Relaxed structures from a DFT study of BO adsorbed on Al/Rh-terminated RhAl(110)

They can include metastable forms and reference structures, such as a clean host or a free molecule. Learned potentials proposed many of the starting structures, and made any amorphous part.

A slab (Al32BORh32), relaxed in rev-vdW-DF2 with the first 32 atoms held:
66
Lattice="10.3569 0 0 -3.4523 9.7646 0 0 0 22.5" pbc="T T F"
Rh 0.863 1.221 6
Al 3.452 1.221 6
Rh 6.042 1.221 6
Al 8.631 1.221 6
Al 0 3.662 6
Rh 2.589 3.662 6
Al 5.178 3.662 6
Rh 7.768 3.662 6
Rh -0.863 6.103 6
Al 1.726 6.103 6
Rh 4.315 6.103 6
Al 6.905 6.103 6
Al -1.726 8.544 6
Rh 0.863 8.544 6
Al 3.452 8.544 6
Rh 6.042 8.544 6
Al 0 0 8.114
Rh 2.589 0 8.114
Al 5.178 0 8.114
Rh 7.768 0 8.114
Rh -0.863 2.441 8.114
Al 1.726 2.441 8.114
Rh 4.315 2.441 8.114
Al 6.905 2.441 8.114
Al -1.726 4.882 8.114
Rh 0.863 4.882 8.114
Al 3.452 4.882 8.114
Rh 6.042 4.882 8.114
Rh -2.589 7.324 8.114
Al 0 7.324 8.114
Rh 2.589 7.324 8.114
Al 5.179 7.324 8.114
Rh 0.871 1.215 10.184
Al 3.455 1.224 10.249
Rh 6.04 1.222 10.189
Al 8.632 1.224 10.242
Al 0.002 3.658 10.243
Rh 2.591 3.661 10.189
Al 5.171 3.651 10.239
Rh 7.753 3.667 10.19
Rh -0.868 6.106 10.197
Al 1.729 6.105 10.242
Rh 4.325 6.09 10.19
Al 6.913 6.115 10.248
Al 3.448 8.545 10.243
Rh 6.046 8.54 10.197
Rh 0.855 8.55 10.184
Al -1.726 8.544 10.257
Rh 7.768 0.011 12.247
Rh -0.856 2.432 12.24
Rh 0.873 4.886 12.247
Rh 2.579 7.327 12.24
Rh 2.593 0.005 12.258
Rh 4.33 2.461 12.256
Rh 6.088 4.949 12.317
Rh 7.761 7.313 12.297
Al 5.188 0.005 12.43
Al 10.354 0.005 12.437
Al 1.727 2.451 12.43
Al -1.688 4.838 12.431
Al 0.005 7.322 12.437
Al 5.124 7.344 12.431
Al 6.916 2.466 12.464
Al 3.472 4.901 12.464
B 6.755 5.894 14
O 7.143 6.443 15.04

A slab (Al32BORh32), relaxed in rev-vdW-DF2 with the first 32 atoms held:
66
Lattice="10.3569 0 0 -3.4523 9.7646 0 0 0 22.5" pbc="T T F"
Rh 0.863 1.221 6
Al 3.452 1.221 6
Rh 6.042 1.221 6
Al 8.631 1.221 6
Al 0 3.662 6
Rh 2.589 3.662 6
Al 5.178 3.662 6
Rh 7.768 3.662 6
Rh -0.863 6.103 6
Al 1.726 6.103 6
Rh 4.315 6.103 6
Al 6.905 6.103 6
Al -1.726 8.544 6
Rh 0.863 8.544 6
Al 3.452 8.544 6
Rh 6.042 8.544 6
Al 0 0 8.114
Rh 2.589 0 8.114
Al 5.178 0 8.114
Rh 7.768 0 8.114
Rh -0.863 2.441 8.114
Al 1.726 2.441 8.114
Rh 4.315 2.441 8.114
Al 6.905 2.441 8.114
Al -1.726 4.882 8.114
Rh 0.863 4.882 8.114
Al 3.452 4.882 8.114
Rh 6.042 4.882 8.114
Rh -2.589 7.324 8.114
Al 0 7.324 8.114
Rh 2.589 7.324 8.114
Al 5.179 7.324 8.114
Rh 0.868 1.231 10.215
Al 3.443 1.216 10.25
Rh 6.037 1.228 10.18
Al 8.626 1.214 10.229
Rh 2.6 3.644 10.21
Al -0.001 3.667 10.246
Al 5.188 3.677 10.229
Rh 7.764 3.666 10.181
Rh -0.873 6.113 10.181
Al 1.726 6.096 10.235
Rh 4.318 6.099 10.188
Al 6.907 6.105 10.247
Rh 0.866 8.544 10.191
Al 3.455 8.54 10.244
Rh 6.049 8.537 10.181
Al -1.725 8.552 10.255
Rh 9.45 2.434 12.235
Rh 0.856 4.899 12.233
Rh 6.041 4.877 12.248
Rh 2.593 7.3 12.247
Rh 4.324 9.752 12.237
Rh 2.625 0.007 12.273
Rh 4.368 2.366 12.304
Rh -2.587 7.329 12.259
Al 3.442 4.83 12.434
Al -1.722 4.883 12.422
Al 0.002 7.329 12.44
Al 5.174 7.316 12.432
Al 1.777 9.726 12.441
Al 6.897 9.762 12.413
Al 6.906 2.42 12.462
Al 1.552 2.503 12.677
B 3.341 1.92 13.925
O 2.199 2.005 14.493

A slab (Al32BORh32), relaxed in rev-vdW-DF2 with the first 32 atoms held:
66
Lattice="10.3569 0 0 -3.4523 9.7646 0 0 0 22.5" pbc="T T F"
Rh 0.863 1.221 6
Al 3.452 1.221 6
Rh 6.042 1.221 6
Al 8.631 1.221 6
Al 0 3.662 6
Rh 2.589 3.662 6
Al 5.178 3.662 6
Rh 7.768 3.662 6
Rh -0.863 6.103 6
Al 1.726 6.103 6
Rh 4.315 6.103 6
Al 6.905 6.103 6
Al -1.726 8.544 6
Rh 0.863 8.544 6
Al 3.452 8.544 6
Rh 6.042 8.544 6
Al 0 0 8.114
Rh 2.589 0 8.114
Al 5.178 0 8.114
Rh 7.768 0 8.114
Rh -0.863 2.441 8.114
Al 1.726 2.441 8.114
Rh 4.315 2.441 8.114
Al 6.905 2.441 8.114
Al -1.726 4.882 8.114
Rh 0.863 4.882 8.114
Al 3.452 4.882 8.114
Rh 6.042 4.882 8.114
Rh -2.589 7.324 8.114
Al 0 7.324 8.114
Rh 2.589 7.324 8.114
Al 5.179 7.324 8.114
Rh 0.867 1.216 10.181
Al 3.443 1.206 10.228
Rh 6.032 1.237 10.209
Al 8.632 1.215 10.246
Al 0.004 3.668 10.228
Rh 2.592 3.656 10.179
Al 5.188 3.666 10.249
Rh 7.761 3.652 10.217
Rh -0.87 6.11 10.181
Al 1.724 6.107 10.244
Rh 4.314 6.102 10.191
Al -1.728 8.542 10.247
Rh 0.86 8.548 10.188
Rh 6.051 8.534 10.181
Al 3.452 8.55 10.235
Al 6.904 6.095 10.253
Rh 2.591 0.008 12.249
Rh -0.818 2.447 12.234
Rh 0.855 4.895 12.237
Rh 2.585 7.347 12.247
Rh 4.324 9.745 12.234
Rh 4.268 2.515 12.296
Rh 5.998 4.874 12.281
Rh 7.765 7.316 12.258
Al 10.353 -0.001 12.421
Al 5.19 0.053 12.44
Al -1.718 4.884 12.411
Al 3.401 4.922 12.445
Al 0.005 7.332 12.432
Al 5.175 7.316 12.443
Al 1.727 2.463 12.461
Al 7.082 2.368 12.681
B 5.311 3.073 13.884
O 6.44 2.935 14.473
